Relaxed structures: amorphous Ta60Nb33Zr7 oxide

A learned potential made each cell by melting and quenching, and DFT then relaxed it at 0 K.

A cell of the glass, with its volume free (Nb10O74Ta18Zr2), relaxed in r2SCAN+rVV10:
104
Lattice="11.3505 0 0 0 11.3505 0 0 0 11.3505" pbc="T T T"
O 7.032 2.466 0.038
O 3.004 7.181 0.131
O 1.998 4.23 0.187
Ta 3.332 11.24 0.197
O 1.121 1.457 0.26
O 0.252 7.544 0.388
O 1.855 9.908 0.366
Nb 8.996 10.309 0.517
O 4.898 0.964 0.711
Ta 6.688 0.995 1.134
Ta 1.868 8.238 1.177
O 8.797 0.946 1.434
Ta 1.087 3.073 1.451
O 5.193 5.849 1.472
O 8.653 3.922 1.61
O 2.954 0.207 2.095
O 9.972 10.161 2.078
O 10.798 2.294 2.218
O 7.219 10.508 2.164
O 0.254 4.563 2.406
O 3.195 8.634 2.535
O 0.901 7.491 2.745
O 9.596 6.01 2.849
O 6.338 1.697 2.907
O 2.2 2.611 2.852
Ta 9.983 0.612 3.002
Nb 9.858 3.999 2.97
Ta 5.413 5.538 3.334
O 0.446 0.105 3.37
Ta 2.248 0.598 3.755
O 4.935 3.821 3.826
O 8.448 8.375 3.913
O 5.684 9.087 3.861
Nb 7.398 9.96 3.932
O 7.104 5.888 3.958
O 9.368 2.318 4.103
O 4.349 6.743 4.197
Ta 3.902 8.733 4.341
O 8.921 11.149 4.311
O 2.017 5.077 4.369
Nb 1.035 6.724 4.371
Ta 8.901 6.614 4.454
Ta 5.62 1.998 4.643
O 3.078 10.469 4.557
O 3.705 1.752 4.654
O 6.37 0.136 4.918
O 9.341 4.589 4.854
O 1.275 1.864 5.055
O 2.185 7.928 5.074
Nb 2.505 3.456 5.21
O 10.728 6.921 5.186
O 6.963 3.075 5.428
Nb 8.799 3.008 5.985
O 7.469 9.628 6.063
O 3.99 3.917 6.343
O 4.414 8.878 6.292
O 0.795 11.134 6.343
O 8.267 6.953 6.391
O 10.339 2.126 6.647
O 1.308 3.65 6.572
O 5.341 1.32 6.652
O 8.004 1.267 6.97
Ta 0.764 1.647 7.024
Nb 6.778 11.326 6.958
O 10.231 9.367 7.159
O 2.718 1.544 7.3
O 8.764 4.345 7.322
O 3.679 6.433 7.44
Ta 8.517 8.696 7.433
O 1.467 8.084 7.504
O 6.226 5.23 7.63
Ta 3.399 8.333 7.75
Ta 0.757 9.86 7.765
Ta 4.39 4.789 8.012
Ta 7.898 5.869 8.177
O 2.656 10.122 8.2
Nb 4.181 1.264 8.356
O 7.77 10.168 8.462
O 5.465 11.057 8.516
O 9.478 7.217 8.6
O 7.094 7.742 8.567
O 0.34 0.374 8.657
O 4.782 2.93 8.791
O 0.624 2.727 8.881
O 2.606 4.607 8.902
O 4.489 8.192 9.305
O 0.107 9.129 9.517
O 0.085 5.902 9.704
O 9.327 1.976 9.795
Zr 6.199 9.401 9.818
O 3.188 0.885 9.95
Nb 1.095 4.37 9.87
O 8.179 5.105 9.893
O 4.959 5.483 9.892
Ta 11.081 1.427 10.198
Ta 10.594 7.677 10.154
O 10.306 11.117 10.865
Zr 8.687 3.48 10.958
O 9.109 8.595 11.025
O 10.909 3.387 11.106
Nb 4.851 6.766 11.147
O 4.556 9.99 11.061
O 7.218 10.867 11.09
O 6.293 7.901 11.215

A cell of the glass, with its volume free (Nb10O74Ta18Zr2), relaxed in r2SCAN+rVV10:
104
Lattice="11.3595 0 0 0 11.3595 0 0 0 11.3595" pbc="T T T"
O 7.812 7.364 0.148
Ta 7.281 1.279 0.153
O 5.225 3.298 0.373
O 1.04 4.654 0.48
O 1.761 1.969 0.555
O 3.797 5.553 0.868
O 9.571 5.803 0.851
O 2.362 8.086 0.912
O 10.03 9.487 0.919
O 8.332 2.518 1.066
Ta 3.261 0.49 1.217
Ta 2.027 6.253 1.38
O 6.285 0.484 1.485
Ta 6.279 7.463 1.534
O 7.179 9.342 1.523
O 4.247 10.344 1.716
Nb 0.919 3.063 1.83
O 1.761 10.907 1.771
O 10.904 1.47 1.881
Nb 4.323 3.944 1.937
O 6.047 5.544 2.054
O 3.848 2.036 2.163
O 0.229 6.283 2.327
O 10.559 3.82 2.404
O 2.458 4.311 2.412
Nb 3.014 9.003 2.49
Zr 11.102 10.488 2.488
O 4.882 8.09 2.558
Ta 9.722 5.589 2.667
O 9.013 0.058 2.772
Ta 9.319 2.188 2.816
O 1.007 8.918 2.91
O 8.021 6.839 2.961
Ta 7.144 10.987 3.034
O 2.575 7.001 3.131
O 8.386 4.264 3.259
O 7.484 1.713 3.511
O 1.306 2.486 3.579
O 5.07 3.99 3.654
Nb 6.673 5.078 3.919
O 10.166 9.009 3.892
O 0.257 0.112 4.079
O 7.451 9.393 4.09
Zr 0.648 7.348 4.179
O 3.031 9.785 4.222
O 5.964 0.139 4.418
O 10.039 6.469 4.393
Ta 8.721 8.08 4.516
O 9.99 2.193 4.573
O 1.168 5.453 4.935
O 6.296 6.583 4.955
Ta 0.765 1.572 5.151
Ta 6.616 1.815 5.303
O 6.868 3.72 5.265
O 2.248 0.387 5.643
O 1.355 8.26 5.77
O 2.553 2.81 5.999
Nb 2.567 9.672 6.077
Ta 2.206 4.691 6.213
O 3.789 5.622 6.161
O 3.995 8.453 6.197
O 5.031 1.757 6.333
O 10.804 0.569 6.371
O 8.023 1.37 6.373
O 0.085 3.065 6.366
O 8.894 8.12 6.351
Ta 5.2 7.083 6.713
Nb 9.742 2.352 6.858
Ta 3.383 1.23 7.079
O 8.834 4 7.283
O 6.26 5.581 7.267
O 6.532 8.291 7.324
O 3.689 10.788 7.383
O 1.066 10.008 7.494
O 1.552 5.162 7.913
O 1.521 1.146 8
O 9.555 10.024 8.083
Nb 11.083 11.09 8.081
Ta 8.252 8.536 8.231
O 6.305 3.137 8.363
Ta 7.433 4.674 8.355
O 9.993 1.591 8.476
O 4.332 7.001 8.508
O 8.184 6.598 8.655
O 3.649 2.12 8.822
O 7.354 9.412 9.619
O 0.919 3.06 9.743
Nb 5.019 3.169 9.772
Ta 1.258 4.918 9.791
O 5.741 5.065 9.839
O 10.906 5.74 9.772
Nb 1.724 1.334 9.876
O 3.377 4.386 9.887
O 9.545 8.181 9.925
O 0.379 0.081 9.986
O 8.331 4.586 10.087
O 6.021 1.514 10.167
Ta 4.229 6.246 10.191
Ta 9.184 6.256 10.412
O 2.236 6.48 10.488
O 3.257 0.405 10.701
O 8.412 11.262 11.084
O 5.24 7.443 11.302
Nb 8.487 9.287 11.301

A cell of the glass, with its volume free (Nb10O74Ta18Zr2), relaxed in r2SCAN+rVV10:
104
Lattice="11.3977 0 0 0 11.3977 0 0 0 11.3977" pbc="T T T"
Nb 3.924 1.741 0.048
O 1.124 6.787 0.133
O 4.207 11.015 0.135
Ta 0.544 8.97 0.272
O 6.995 10.298 0.303
O 6.244 5.568 0.429
O 10.25 8.134 0.452
Nb 8.593 9.111 0.495
O 2.283 1.16 0.728
O 5.252 8.049 0.967
O 10.94 1.438 1.182
O 9.521 10.582 1.236
Nb 3.928 9.199 1.32
Ta 9.105 1.072 1.372
Ta 7.433 4.434 1.493
O 10.971 5.043 1.509
O 4.578 2.496 1.573
O 8.56 2.92 1.696
O 0.888 9.623 1.963
O 8.6 5.675 2.196
O 7.924 8.519 2.25
O 2.964 8.313 2.564
O 4.641 10.398 2.685
O 8.051 0.57 2.905
O 6.25 3.953 2.89
O 0.173 7.259 3.113
Ta 10.424 5.739 3.21
Ta 4.765 2.858 3.549
O 3.346 4.204 3.604
O 3.444 1.368 3.841
Zr 1.328 8.746 3.779
O 5.88 1.254 4.037
Nb 8.18 8.368 4.086
O 9.629 4.177 4.176
O 0.568 4.984 4.27
O 9.413 7.036 4.366
Ta 4.384 11.223 4.351
O 0.352 10.473 4.621
Ta 7.685 0.48 4.734
O 2.636 7.039 4.737
O 8.724 10.024 4.659
O 9.752 1.172 4.817
Ta 2.306 5.185 4.833
O 3.192 9.67 4.913
O 6.197 10.537 5.124
O 6.781 7.728 5.153
O 4.985 3.398 5.411
O 7.629 2.352 5.504
Ta 9.354 3.074 5.621
Ta 11.269 0.361 5.848
O 1.059 8.277 5.963
O 4.432 0.258 6.326
O 1.58 0.889 6.37
O 4.414 6.781 6.381
Ta 3.093 8.256 6.351
O 2.398 4.64 6.567
O 6.75 5.423 6.633
O 10.752 2.196 6.721
O 7.881 11.361 6.729
Ta 6.143 7.29 6.95
O 4.861 9.013 7.015
Nb 5.635 3.982 7.051
O 9.459 4.246 7.099
Ta 5.927 10.667 7.213
O 10.658 10.792 7.39
O 7.197 8.995 7.507
O 2.25 9.989 7.496
O 9.806 8.476 7.606
O 3.499 2.32 7.681
Zr 0.385 8.912 7.73
Nb 2.877 0.429 7.83
O 2.415 7.526 8.039
Ta 8.8 10 8.086
O 6.321 2.716 8.172
O 4.42 4.815 8.188
O 0.952 3.398 8.296
Ta 10.469 3.209 8.484
Ta 2.768 3.834 8.509
O 4.572 11.143 8.621
O 8.778 2.247 8.664
O 6.272 6.754 8.796
O 6.999 11.147 8.883
O 2.085 0.79 9.453
O 0.643 8.376 9.626
O 10.947 1.742 9.676
O 1.813 5.331 9.664
Nb 7.342 2.22 9.84
O 10.406 4.617 9.87
O 5.369 8.938 9.935
O 9.061 9.842 9.88
Ta 2.322 7.171 9.963
O 3.43 3.105 10.246
O 4.026 6.67 10.411
Nb 5.747 10.642 10.4
O 5.659 1.39 10.527
Nb 5.95 7.023 10.667
O 7.479 3.668 10.903
O 7.667 7.73 10.928
O 0.323 10.695 10.922
O 8.33 1.118 11.093
Ta 0.68 1.163 11.054
Nb 0.329 4.943 11.176
O 1.007 3.299 11.318
O 2.565 8.8 11.252

A cell of the glass, with its volume free (Nb10O74Ta18Zr2), relaxed in r2SCAN+rVV10:
104
Lattice="11.601 0 0 0 11.601 0 0 0 11.601" pbc="T T T"
O 11.009 3.007 0.092
Ta 9.952 10.606 0.114
O 2.34 2.701 0.392
O 4.145 8.811 0.352
O 11.087 0.296 0.921
Nb 10.048 1.946 1.275
O 8.38 3 1.312
Ta 7.232 4.431 1.279
O 2.513 11.553 1.286
O 6.502 8.813 1.382
O 8.95 9.927 1.493
O 1.302 4.637 1.642
O 8.178 5.837 2.029
Ta 4.584 8.581 2.127
Ta 2.805 3.049 2.237
O 4.159 1.824 2.37
O 5.778 4.238 2.389
O 4.84 6.735 2.428
O 2.724 8.479 2.601
O 9.038 0.825 2.7
Nb 7.564 9.389 2.719
O 4.406 10.464 2.827
O 10.718 2.802 2.859
Ta 2.993 0.266 3.168
O 1.778 1.855 3.233
O 10.574 5.89 3.204
O 3.233 4.558 3.336
Nb 0.703 5.343 3.321
O 6.865 11.09 3.302
O 8.677 8.038 3.576
Ta 4.894 5.465 3.897
O 1.588 6.769 3.947
O 5.981 8.8 3.867
O 1.746 10.639 3.886
Ta 8.622 6.061 3.964
Ta 1.844 8.732 4.258
O 11.455 8.692 4.285
Ta 8.4 0.495 4.354
O 6.81 5.894 4.364
O 8.918 4.195 4.463
O 7.251 2.037 4.643
O 9.121 10.306 4.556
O 4.156 0.395 4.738
O 0.59 4.045 4.679
Ta 5.299 10.478 4.743
Ta 10.45 3.174 4.76
O 4.2 6.656 5.141
O 3.725 9.177 5.053
O 9.899 1.431 5.196
O 5.049 4.008 5.25
Ta 9.869 8.709 5.284
O 9.402 6.847 5.608
O 6.918 11.212 5.681
Ta 6.349 2.948 5.992
O 1.887 8.11 6.131
O 10.446 3.765 6.646
Ta 4.193 7.923 6.651
O 5.231 9.896 6.711
O 8.189 8.942 6.793
O 10.882 9.296 6.781
O 1.805 10.824 6.819
O 5.571 1.671 7.022
O 5.92 7.481 7.095
O 7.431 3.816 7.246
Nb 1.016 9.174 7.529
Nb 6.978 10.469 7.521
O 0.391 1.685 7.582
O 3.557 6.176 7.628
O 8.439 0.034 7.661
Ta 7.765 7.665 8.23
Ta 1.56 0.441 8.295
Nb 10.78 3.099 8.327
O 3.18 8.715 8.255
O 3.287 1.178 8.453
O 0.466 7.551 8.509
O 7.014 6.024 8.839
O 5.249 3.859 8.961
O 6.91 9.042 9.027
O 0.753 10.352 9.014
Zr 5.158 1.713 9.062
O 6.385 11.56 9.084
O 9.87 1.611 9.15
O 0.51 3.944 9.2
Ta 7.44 4.199 9.201
O 9.288 4.165 9.21
Nb 4.142 5.493 9.206
O 9.413 7.511 9.23
Nb 8.368 0.633 9.585
O 7.209 2.278 9.656
O 4.5 7.119 10.024
O 9.081 10.48 10
Nb 11.205 7.527 10.146
O 1.275 1.031 10.197
O 2.757 4.896 10.226
Ta 3.276 8.688 10.243
O 3.189 10.632 10.295
O 1.672 8.019 10.686
O 4.486 1.47 10.933
O 11.445 5.954 11.031
O 6.883 4.669 11.058
Nb 2.812 0.673 11.207
Zr 1 4.195 11.181
O 10.909 9.006 11.319
O 8.848 0.784 11.515
